Relaxed structures: CaNi on amorphous SiO2

The learned potential PET-MAD made the oxide and the electrode by melting and quenching. DFT then relaxed the atoms toward forces of 0.1 eV/Å.

A periodic stack of oxide and electrode (Ca23Ni22O68Si34), relaxed in r2SCAN:
147
Lattice="10.5 0 0 0 10.5 0 0 0 25.5781" pbc="T T T"
O 2.191 7.443 0.094
O 6.782 7.635 0.223
O 5.277 5.428 0.516
Si 3.27 8.517 0.66
Si 5 3.889 0.93
O 9.165 3.887 0.963
O 6.47 3.207 1.063
Si 0.071 4.712 1.112
Si 5.785 6.812 1.193
O 7.014 10.088 1.252
O 1.378 3.789 1.383
O 4.479 7.739 1.399
Si 7.923 3.244 1.81
O 2.646 9.505 1.756
O 2.52 1.598 2.165
O 8.325 1.724 2.152
O 4 3.816 2.215
Si 2.49 3.192 2.405
O 10.384 5.714 2.358
Si 7.836 0.222 2.491
O 6.602 6.46 2.55
O 9.117 9.769 2.699
Si 2.459 0.149 2.872
O 7.689 4.099 3.166
O 1.025 10.398 3.548
Si 7.277 5.56 3.726
O 0.156 7.893 3.729
O 6.897 0.274 3.806
Si 10.233 6.343 3.833
Si 10.255 9.449 3.801
O 2.053 3.533 3.917
O 3.593 0.123 4.03
O 8.658 6.226 4.281
O 4.626 7.571 4.593
O 6.127 5.364 4.873
O 0.777 5.633 4.857
Si 1.962 4.554 5.165
O 3.434 5.261 5.344
O 9.669 9.756 5.257
Si 6.681 0.238 5.406
Si 4.782 6.126 5.37
Si 3.771 0.425 5.616
O 5.302 1.05 5.824
O 6.403 9.19 5.866
Si 4.994 8.394 5.98
O 0.019 1.672 6.12
O 7.918 0.907 6.195
O 2.663 1.373 6.222
Si 9.507 0.422 6.38
O 3.842 9.461 6.371
O 1.634 3.764 6.532
O 5.066 6.949 6.83
Si 1.371 2.127 7.05
O 9.736 10.306 7.816
Ca 5.647 1.883 8.567
Ca 0.043 8.457 8.748
Ca 2.033 4.332 9.102
Ca 9.423 1.401 9.399
Ca 5.517 6.132 9.513
Ni 6.922 3.187 10.409
Ni 4.58 3.676 10.463
Ca 9.208 5.051 10.689
Ni 1.242 6.449 10.741
Ni 8.065 9.235 10.733
Ni 7.211 0.845 10.945
Ca 2.413 1.342 11.017
Ni 1.392 8.84 11.128
Ni 3.266 7.599 11.175
Ni 9.813 7.821 11.218
Ca 5.102 9.555 11.248
Ni 3.38 5.371 11.336
Ni 0.087 2.789 11.468
Ni 5.213 1.858 11.651
Ni 8.451 2.399 12.029
Ni 1.461 4.411 12.078
Ca 10.081 10.396 12.514
Ni 3.506 3.352 12.687
Ni 2.854 9.415 12.829
Ca 7.61 7.6 12.881
Ca 6.281 4.021 12.955
Ni 3.986 0.925 13.352
Ca 0.863 6.946 13.406
Ca 4.189 6.734 13.755
Ca 6.899 0.587 13.886
Ca 10.239 3.324 14.11
Ni 2.298 4.7 14.391
Ni 4.625 9.492 14.467
Ni 6.472 8.374 15.241
Ca 3.975 2.727 15.451
Ca 2.174 9.672 15.646
Ni 2.256 6.675 15.865
Ca 9.226 8.262 16.193
Ni 4.348 7.744 16.297
Ni 3.866 5.32 16.877
Ca 6.678 6.08 16.869
Ca 1.264 4.437 17.139
Ca 5.612 10.015 17.202
O 8.748 6.811 17.9
Si 0.165 9.402 18.614
Ca 2.9 7.263 18.653
Ca 4.653 3.483 18.953
O 0.613 2.651 19.113
O 10.425 5.189 19.235
Si 9.653 6.69 19.193
O 1.462 10.471 19.182
O 0.415 7.769 19.278
O 9.482 9.787 19.764
Si 1.306 1.377 19.952
Si 10.39 3.794 20.055
O 8.878 3.337 20.31
O 8.713 6.711 20.549
O 2.595 2.187 20.66
O 6.33 3.099 20.839
O 3.45 7.337 21.069
Si 9.494 0.06 21.158
O 8.097 0.913 21.199
O 0.257 1.096 21.189
Si 7.854 2.481 21.201
O 6.285 7.794 21.205
O 3.221 4.727 21.449
O 0.734 3.894 21.454
Si 2.261 3.412 21.721
Si 7.565 6.861 21.656
Si 4.823 7.892 21.886
O 6.862 5.456 22.047
Si 6.447 3.947 22.304
Si 3.225 6.15 22.259
O 4.538 9.365 22.449
O 9.591 9.652 22.475
O 7.769 3.081 22.736
O 4.583 6.694 23.018
O 8.226 7.47 22.998
O 2.624 2.929 23.22
O 5.149 3.698 23.185
O 2.009 6.151 23.308
Si 9.303 8.528 23.585
O 4.489 1.138 23.686
Si 4.091 2.675 23.877
Si 4.749 10.068 23.897
O 0.186 7.821 23.98
O 6.267 9.815 24.352
Si 1.195 6.742 24.605
O 8.701 9.19 24.935
O 3.755 9.418 24.982
O 0.376 5.553 25.334
O 4.115 3.089 25.417
Si 7.194 9.176 25.509

A periodic stack of oxide and electrode (Ca23Ni22O68Si34), relaxed in r2SCAN:
147
Lattice="10.5 0 0 0 10.5 0 0 0 26.2573" pbc="T T T"
O 5.222 1.471 0.343
Si 9.506 7.436 1.001
O 3.18 0.232 1.262
O 8.079 8.144 1.288
Si 6.59 8.751 1.299
O 0.106 8.449 1.583
O 9.837 6.01 1.721
Si 5.7 1.225 1.867
O 6.418 10.271 1.945
O 5.766 7.658 2.157
O 1.036 0.205 2.345
O 6.356 2.593 2.528
O 1.896 5.768 2.688
Si 2.578 0.66 2.766
Si 0.122 9.498 2.79
O 4.368 1.512 2.922
Si 0.301 5.502 2.941
O 4.077 4.214 3.034
O 0.148 3.917 3.172
O 9.117 9.968 3.238
O 2.008 2.041 3.514
Si 5.021 2.984 3.457
Si 3.118 5.389 3.699
Si 5.597 7.177 3.669
O 4.088 6.675 3.861
O 3.135 10.041 3.869
Si 0.61 2.673 4.115
O 0.767 8.863 4.135
O 9.748 1.782 4.177
O 6.636 6.06 4.28
O 10.319 6.303 4.265
Si 8.957 0.434 4.542
O 5.888 8.477 4.608
O 7.375 0.613 4.89
O 5.321 3.092 5.016
O 2.526 5.02 5.142
Si 3.417 9.993 5.449
O 0.948 3.058 5.641
O 4.66 0.546 5.704
Si 0.571 9.297 5.676
O 9.751 10.237 5.8
Si 7.104 5.968 5.853
Si 10.152 6.516 5.85
Si 6.271 0.539 6.087
O 8.553 6.598 6.134
Si 5.597 8.389 6.205
O 1.936 10.085 6.189
O 3.987 8.671 6.296
O 7.053 4.448 6.358
O 0.321 7.89 6.431
Si 5.88 3.326 6.535
Si 1.708 4.295 6.461
O 0.294 5.306 6.694
O 6.059 6.928 6.734
O 6.437 9.611 6.884
O 6.54 1.858 6.992
O 4.865 3.634 7.686
Ca 3.625 5.076 8.87
Ca 3.076 9.537 8.971
Ca 10.311 4.955 9.092
Ca 5.696 2.174 9.416
Ca 6.755 7.569 9.815
Ni 6.346 4.847 10.546
Ca 10.087 9.445 10.684
Ni 2.316 7.69 10.831
Ni 4.449 6.444 11
Ni 8.52 5.466 11.117
Ni 0.133 6.668 11.077
Ca 1.716 2.252 11.22
Ni 4.342 8.836 11.237
Ni 4.184 0.678 11.299
Ni 2.213 5.466 11.367
Ni 2.239 9.934 11.611
Ca 8.548 2.576 11.903
Ni 0.161 4.438 11.869
Ni 8.63 7.609 12.182
Ni 6.612 6.327 12.297
Ca 4.646 3.812 12.459
Ca 6.726 9.947 12.646
Ni 0.204 0.265 13.036
Ca 1.026 7.838 13.357
Ni 1.84 4.872 13.592
Ca 4.328 7.298 13.588
Ca 9.162 5.468 13.857
Ni 9.092 9.047 13.984
Ca 3.19 0.437 14.068
Ni 6.163 5.348 14.335
Ni 7.347 7.469 14.285
Ni 8.892 0.7 14.711
Ca 0.513 2.712 14.839
Ni 0.411 10.074 15.237
Ca 7.163 2.851 15.453
Ni 1.123 5.594 15.714
Ca 3.858 4.685 15.853
Ni 7.437 5.797 16.115
Ca 6.744 9.34 16.313
Ca 9.617 7.642 16.486
Ni 9.506 4.743 16.588
Ca 2.288 8.353 16.71
Ca 9.588 0.736 17.553
Ca 0.992 4.916 18.388
O 8.033 9.529 18.415
Ca 7.508 5.016 18.574
Si 0.419 8.753 19.046
O 7.132 7.296 19.565
O 0.322 10.45 19.567
O 1.915 8.446 19.798
Si 8.13 8.663 19.751
O 9.666 8.176 20.04
O 2.848 5.994 20.239
O 4.535 7.943 20.219
O 5.425 5.425 20.254
Si 5.843 7.014 20.509
Si 2.973 7.607 20.615
O 1.18 2.124 20.778
O 3.442 3.534 20.843
Si 0.645 0.592 21.003
Si 3.984 5.046 20.963
O 7.559 9.264 21.191
Si 2.115 3.079 21.687
O 6.3 7.183 22.046
O 1.692 10.296 22.021
O 9.938 0.447 22.147
O 1.305 4.432 22.132
O 2.796 7.696 22.229
O 4.161 5.512 22.513
Si 7.137 8.486 22.558
O 2.576 2.346 23.043
Si 0.535 10.282 23.209
Si 3.423 6.709 23.363
O 8.379 7.92 23.415
O 10.3 6.07 23.538
O 6.138 9.341 23.516
Si 1.035 5.018 23.645
O 0.257 8.813 23.817
Si 9.785 7.524 24.09
O 2.273 5.926 24.193
O 0.822 0.885 24.378
Si 1.742 2.234 24.435
O 4.333 7.587 24.364
O 0.919 3.657 24.574
Si 5.115 8.972 24.73
O 4.054 10.176 25.025
O 2.825 2.009 25.604
O 9.64 7.295 25.67
O 5.997 8.761 26.063
Si 3.783 0.824 26.15
